Relaxed crystal structures

WO3 (P21/c), relaxed in r2SCANh:
{"group": "P2_1/c", "cell": {"a": 5.275, "b": 5.193, "c": 7.728, "beta": 91.24}, "sites": [["W", "4e", 0.2543, 0.2334, 0.2863], ["O", "4e", 0.9706, 0.471, 0.2186], ["O", "4e", 0.4618, 0.5362, 0.2186], ["O", "4e", 0.2519, 0.3116, 0.5057]]}

WO3 (P63/m), relaxed in r2SCAN+U:
{"group": "P6_3/m", "cell": {"a": 10.706, "c": 3.726}, "sites": [["W", "6h", 0.3546, 0.4663, 0.25], ["O", "6h", 0.5783, 0.4989, 0.25], ["O", "6h", 0.2121, 0.5023, 0.25], ["O", "6h", 0.2699, 0.2843, 0.25]]}

MgWO4 (P-1), relaxed in r2SCAN+U:
{"group": "P-1", "cell": {"a": 6.556, "b": 3.858, "c": 6.634, "alpha": 89.97, "beta": 106.59, "gamma": 72.58}, "sites": [["W", "2i", 0.2109, 0.9301, 0.7201], ["Mg", "2i", 0.3964, 0.7986, 0.3113], ["O", "2i", 0.2829, 0.8635, 0.9948], ["O", "2i", 0.4889, 0.7563, 0.6515], ["O", "2i", 0.0978, 0.9529, 0.3641], ["O", "2i", 0.767, 0.608, 0.305]]}

LiAlW2O8 (Cm), relaxed in r2SCAN+U:
{"group": "Cm", "cell": {"a": 12.122, "b": 3.784, "c": 6.448, "beta": 106.71}, "sites": [["W", "2a", 0.105, 0, 0.724], ["W", "2a", 0.8888, 0, 0.2712], ["Al", "2a", 0.1974, 0, 0.3154], ["Li", "2a", 0.8016, 0, 0.6846], ["O", "2a", 0.1454, 0, 0.0108], ["O", "2a", 0.8559, 0, -0.006], ["O", "2a", 0.2362, 0, 0.6203], ["O", "2a", 0.7335, 0, 0.3192], ["O", "2a", 0.0475, 0, 0.3359], ["O", "2a", 0.9473, 0, 0.6221], ["O", "2a", 0.3617, 0, 0.3042], ["O", "2a", 0.608, 0, 0.6989]]}

WO3 (Pbcn), relaxed in r2SCAN+U:
{"group": "Pbcn", "cell": {"a": 7.35, "b": 7.753, "c": 7.564}, "sites": [["W", "8d", 0.2476, 0.219, 0.0258], ["O", "8d", -0.0002, 0.22, 0.5356], ["O", "8d", 0.2134, 0.2427, 0.2587], ["O", "8d", 0.2176, 0.4948, 0.0107]]}

NiWO4 (P-1), relaxed in r2SCAN+U:
{"group": "P-1", "cell": {"a": 6.468, "b": 3.887, "c": 6.568, "alpha": 89.93, "beta": 106.51, "gamma": 72.17}, "sites": [["W", "2i", 0.2126, 0.9306, 0.7221], ["Ni", "2i", 0.4049, 0.7957, 0.3154], ["O", "2i", 0.2867, 0.8619, 0.9986], ["O", "2i", 0.4974, 0.7509, 0.6515], ["O", "2i", 0.0995, 0.9512, 0.3637], ["O", "2i", 0.7629, 0.6099, 0.305]]}

ZnWO4 (P-1), relaxed in r2SCAN+U:
{"group": "P-1", "cell": {"a": 6.69, "b": 3.78, "c": 6.668, "alpha": 89.94, "beta": 106.97, "gamma": 73.5}, "sites": [["W", "2i", 0.2064, 0.9124, 0.7222], ["Zn", "2i", 0.3839, 0.8066, 0.3101], ["O", "2i", 0.2765, 0.8645, 0.9964], ["O", "2i", 0.4839, 0.758, 0.656], ["O", "2i", 0.0964, 0.9535, 0.3653], ["O", "2i", 0.7781, 0.6064, 0.3076]]}

MgWO4 (P-1), relaxed in r2SCANh:
{"group": "P-1", "cell": {"a": 6.534, "b": 3.859, "c": 6.61, "alpha": 89.98, "beta": 106.57, "gamma": 72.45}, "sites": [["W", "2i", 0.2107, 0.9367, 0.7197], ["Mg", "2i", 0.3968, 0.7978, 0.3112], ["O", "2i", 0.2835, 0.8649, 0.9939], ["O", "2i", 0.4886, 0.7564, 0.6514], ["O", "2i", 0.0974, 0.9536, 0.3635], ["O", "2i", 0.7678, 0.6065, 0.3057]]}

MgWO4 (C2/m), relaxed in r2SCAN+U:
{"group": "C2/m", "cell": {"a": 10.318, "b": 9.283, "c": 7.074, "beta": 107.54}, "sites": [["Mg", "4g", 0, 0.6805, 0], ["Mg", "4i", 0.2987, 0, 0.6423], ["W", "4h", 0, 0.7481, 0.5], ["W", "4i", 0.2318, 0, 0.0963], ["O", "8j", 0.5406, 0.1522, 0.3018], ["O", "4i", 0.3591, 0, 0.9614], ["O", "8j", 0.6345, 0.3432, 1.0301], ["O", "4i", 0.3043, 0, 0.3581], ["O", "8j", 0.643, 0.3555, 0.6083]]}

MgWO4 (C2/m), relaxed in r2SCAN+U:
{"group": "C2/m", "cell": {"a": 9.717, "b": 8.889, "c": 7.674, "beta": 113.76}, "sites": [["Mg", "4g", 0, 0.1949, 0], ["Mg", "4i", 0.1951, 0, 0.3447], ["W", "4h", 0, 0.2124, 0.5], ["W", "4i", 0.2128, 0, 0.861], ["O", "8j", -0.0045, 0.1494, 0.2604], ["O", "4i", 0.1507, 0, 0.0616], ["O", "4i", 0.1489, 0, 0.584], ["O", "8j", 0.166, 0.3459, 0.0839], ["O", "8j", 0.1542, 0.3334, 0.5743]]}
